Relaxed structures from a DFT study of Sc(cyclo[CCHCHCHCH]) adsorbed on Al/Sc-terminated Al3Sc(111)

They can include metastable forms and reference structures, such as a clean host or a free molecule. Learned potentials proposed many of the starting structures, and made any amorphous part.

A slab (Al48C5H4Sc17), relaxed in rev-vdW-DF2 with the first 32 atoms held:
74
Lattice="11.5808 0 0 -5.7904 10.0292 0 0 0 25" pbc="T T F"
Sc 0 0 6
Al 2.895 0 6
Sc 5.79 0 6
Al 8.686 0 6
Al -1.448 2.507 6
Al 1.448 2.507 6
Al 4.343 2.507 6
Al 7.238 2.507 6
Sc -2.895 5.015 6
Al 0 5.015 6
Sc 2.895 5.015 6
Al 5.79 5.015 6
Al -4.343 7.522 6
Al -1.448 7.522 6
Al 1.448 7.522 6
Al 4.343 7.522 6
Al 1.448 0.836 8.364
Al 4.343 0.836 8.364
Al 7.238 0.836 8.364
Al 10.133 0.836 8.364
Sc 0 3.343 8.364
Al 2.895 3.343 8.364
Sc 5.79 3.343 8.364
Al 8.686 3.343 8.364
Al -1.448 5.85 8.364
Al 1.448 5.85 8.364
Al 4.343 5.85 8.364
Al 7.238 5.85 8.364
Sc -2.895 8.358 8.364
Al 0 8.358 8.364
Sc 2.895 8.358 8.364
Al 5.79 8.358 8.364
Sc 2.882 1.682 10.701
Sc 8.68 1.681 10.712
Al -2.922 6.712 10.747
Sc -0.032 6.691 10.727
Al 2.91 6.682 10.71
Al 1.437 9.212 10.716
Al -0.009 1.708 10.77
Al 5.775 1.678 10.791
Al -1.44 4.17 10.759
Al 1.415 4.16 10.759
Al 4.368 4.16 10.77
Al 7.198 4.16 10.771
Sc 5.792 6.693 10.764
Al -4.331 9.195 10.774
Al -1.494 9.179 10.831
Al 4.302 9.172 10.779
Al 1.516 7.459 12.9
Sc 11.555 0.001 13.079
Sc -2.902 5.028 13.052
Sc 2.904 5.014 13.068
Al 2.844 0.03 13.197
Al 8.69 0.087 13.15
Al 4.356 2.506 13.223
Al 7.22 2.549 13.229
Al -0.026 4.969 13.17
Sc 0.033 9.952 13.195
Al -1.437 2.536 13.25
Al 1.425 2.52 13.257
Al 5.781 4.97 13.258
Al 4.381 7.506 13.335
Al -4.278 7.562 13.261
Al -1.466 7.52 13.401
C -0.256 8.29 15.008
H 5.514 0.533 15.313
Sc 2.205 8.479 15.304
C 0.032 9.552 15.65
H 0.104 6.229 15.829
C 0.178 7.307 15.972
C 0.615 9.341 16.931
C 0.687 7.939 17.136
H 6.691 0.091 17.635
H 1.049 7.436 18.032

A slab (Al48C5H4Sc17), relaxed in rev-vdW-DF2 with the first 32 atoms held:
74
Lattice="11.5808 0 0 -5.7904 10.0292 0 0 0 25" pbc="T T F"
Sc 0 0 6
Al 2.895 0 6
Sc 5.79 0 6
Al 8.686 0 6
Al -1.448 2.507 6
Al 1.448 2.507 6
Al 4.343 2.507 6
Al 7.238 2.507 6
Sc -2.895 5.015 6
Al 0 5.015 6
Sc 2.895 5.015 6
Al 5.79 5.015 6
Al -4.343 7.522 6
Al -1.448 7.522 6
Al 1.448 7.522 6
Al 4.343 7.522 6
Al 1.448 0.836 8.364
Al 4.343 0.836 8.364
Al 7.238 0.836 8.364
Al 10.133 0.836 8.364
Sc 0 3.343 8.364
Al 2.895 3.343 8.364
Sc 5.79 3.343 8.364
Al 8.686 3.343 8.364
Al -1.448 5.85 8.364
Al 1.448 5.85 8.364
Al 4.343 5.85 8.364
Al 7.238 5.85 8.364
Sc -2.895 8.358 8.364
Al 0 8.358 8.364
Sc 2.895 8.358 8.364
Al 5.79 8.358 8.364
Sc 2.889 1.677 10.724
Sc 8.681 1.67 10.711
Sc 0.008 6.686 10.699
Sc 5.779 6.684 10.702
Al -0.01 1.71 10.783
Al 5.79 1.71 10.779
Al -1.454 4.17 10.807
Al 1.414 4.159 10.767
Al 4.362 4.16 10.76
Al 7.233 4.167 10.809
Al -2.896 6.679 10.761
Al 2.893 6.726 10.768
Al -4.322 9.192 10.758
Al -1.478 9.187 10.76
Al 1.471 9.188 10.765
Al 4.308 9.185 10.772
Al 7.18 7.559 13.047
Sc 0.007 0 13.09
Sc 2.89 5.017 13.056
Al 5.732 4.961 13.148
Al -1.38 7.54 13.067
Sc -0.009 10.028 13.081
Al 2.89 0.071 13.245
Al -1.431 2.515 13.237
Al 4.363 2.523 13.246
Al 7.216 2.502 13.246
Al 0.036 4.967 13.153
Al 1.478 7.544 13.233
Al 4.313 7.53 13.249
Al 1.421 2.525 13.256
Al 2.884 10.012 13.256
Sc -2.905 5.077 13.381
Sc -2.91 8.036 15.382
C -2.978 5.665 15.576
H 6.423 6.04 16.008
H -0.801 5.925 16.097
C -1.846 6.119 16.348
C 7.466 6.179 16.3
C -3.694 6.94 17.424
C -2.272 6.901 17.454
H 7.245 7.443 18.148
H -1.636 7.368 18.206

A slab (Al48C5H4Sc17), relaxed in rev-vdW-DF2 with the first 32 atoms held:
74
Lattice="11.5808 0 0 -5.7904 10.0292 0 0 0 25" pbc="T T F"
Sc 0 0 6
Al 2.895 0 6
Sc 5.79 0 6
Al 8.686 0 6
Al -1.448 2.507 6
Al 1.448 2.507 6
Al 4.343 2.507 6
Al 7.238 2.507 6
Sc -2.895 5.015 6
Al 0 5.015 6
Sc 2.895 5.015 6
Al 5.79 5.015 6
Al -4.343 7.522 6
Al -1.448 7.522 6
Al 1.448 7.522 6
Al 4.343 7.522 6
Al 1.448 0.836 8.364
Al 4.343 0.836 8.364
Al 7.238 0.836 8.364
Al 10.133 0.836 8.364
Sc 0 3.343 8.364
Al 2.895 3.343 8.364
Sc 5.79 3.343 8.364
Al 8.686 3.343 8.364
Al -1.448 5.85 8.364
Al 1.448 5.85 8.364
Al 4.343 5.85 8.364
Al 7.238 5.85 8.364
Sc -2.895 8.358 8.364
Al 0 8.358 8.364
Sc 2.895 8.358 8.364
Al 5.79 8.358 8.364
Sc 8.712 1.667 10.69
Al 4.367 4.184 10.738
Al 7.25 4.217 10.696
Sc -0.003 6.676 10.707
Sc 5.783 6.696 10.71
Al 0.014 1.699 10.792
Sc 2.923 1.673 10.778
Al 5.783 1.689 10.755
Al -1.407 4.162 10.785
Al 1.432 4.153 10.77
Al -2.898 6.73 10.785
Al 2.883 6.727 10.764
Al -4.328 9.189 10.773
Al -1.451 9.18 10.78
Al 1.455 9.189 10.777
Al 4.324 9.174 10.767
Al 7.195 2.654 12.876
Sc 2.886 5.005 13.043
Sc 8.675 5.012 13.082
Sc 5.749 10.023 13.101
Sc 5.807 0.075 13.176
Al 5.74 5.019 13.179
Al -1.465 7.528 13.228
Al 1.44 7.493 13.222
Al 4.318 7.507 13.243
Al -2.964 9.931 13.172
Al 2.882 9.916 13.15
Al -1.438 2.53 13.314
Al 1.433 2.516 13.292
Al -0.014 5.002 13.263
Al 7.223 7.518 13.268
Al 4.307 2.535 13.425
C 5.401 1.711 15.061
Sc 7.9 1.603 15.254
H -0.304 9.462 15.291
C 5.765 0.445 15.648
H 5.741 3.759 15.915
C 5.844 2.681 16.031
C 6.396 0.64 16.909
C 6.424 2.036 17.155
H 0.953 9.88 17.573
H 6.804 2.526 18.05

A slab (Al48C5H4Sc17), relaxed in rev-vdW-DF2 with the first 32 atoms held:
74
Lattice="11.5808 0 0 -5.7904 10.0292 0 0 0 25" pbc="T T F"
Sc 0 0 6
Al 2.895 0 6
Sc 5.79 0 6
Al 8.686 0 6
Al -1.448 2.507 6
Al 1.448 2.507 6
Al 4.343 2.507 6
Al 7.238 2.507 6
Sc -2.895 5.015 6
Al 0 5.015 6
Sc 2.895 5.015 6
Al 5.79 5.015 6
Al -4.343 7.522 6
Al -1.448 7.522 6
Al 1.448 7.522 6
Al 4.343 7.522 6
Al 1.448 0.836 8.364
Al 4.343 0.836 8.364
Al 7.238 0.836 8.364
Al 10.133 0.836 8.364
Sc 0 3.343 8.364
Al 2.895 3.343 8.364
Sc 5.79 3.343 8.364
Al 8.686 3.343 8.364
Al -1.448 5.85 8.364
Al 1.448 5.85 8.364
Al 4.343 5.85 8.364
Al 7.238 5.85 8.364
Sc -2.895 8.358 8.364
Al 0 8.358 8.364
Sc 2.895 8.358 8.364
Al 5.79 8.358 8.364
Al -0.021 1.699 10.743
Sc 8.675 1.667 10.713
Al -1.488 4.173 10.695
Sc -0.009 6.713 10.695
Sc 5.798 6.692 10.709
Sc 2.88 1.698 10.778
Al 5.784 1.694 10.776
Al 1.433 4.168 10.75
Al 4.351 4.19 10.778
Al 7.197 4.162 10.784
Al -2.905 6.733 10.787
Al 2.896 6.698 10.778
Al -4.32 9.199 10.765
Al -1.482 9.194 10.793
Al 1.469 9.192 10.766
Al 4.31 9.169 10.764
Al -0.105 4.895 12.875
Sc -5.779 10.024 13.045
Sc -2.887 5.004 13.084
Sc 0.023 9.997 13.101
Al 4.458 2.501 13.168
Al 10.147 2.464 13.191
Sc 2.816 4.991 13.177
Al 5.785 4.987 13.22
Al 4.38 7.536 13.225
Al 1.545 7.572 13.156
Al 2.915 10.006 13.247
Al 7.252 2.499 13.271
Al -4.329 7.528 13.256
Al -1.47 7.521 13.314
Al -2.899 10.001 13.286
Al 1.449 2.456 13.437
C 1.615 3.819 15.066
H 3.541 5.039 15.289
Sc 0.449 6.023 15.254
C 2.527 4.77 15.649
H -0.322 3.079 15.926
C 0.557 3.713 16.039
C 2.045 5.219 16.911
C 0.825 4.54 17.16
H 2.554 5.917 17.574
H 0.213 4.624 18.058
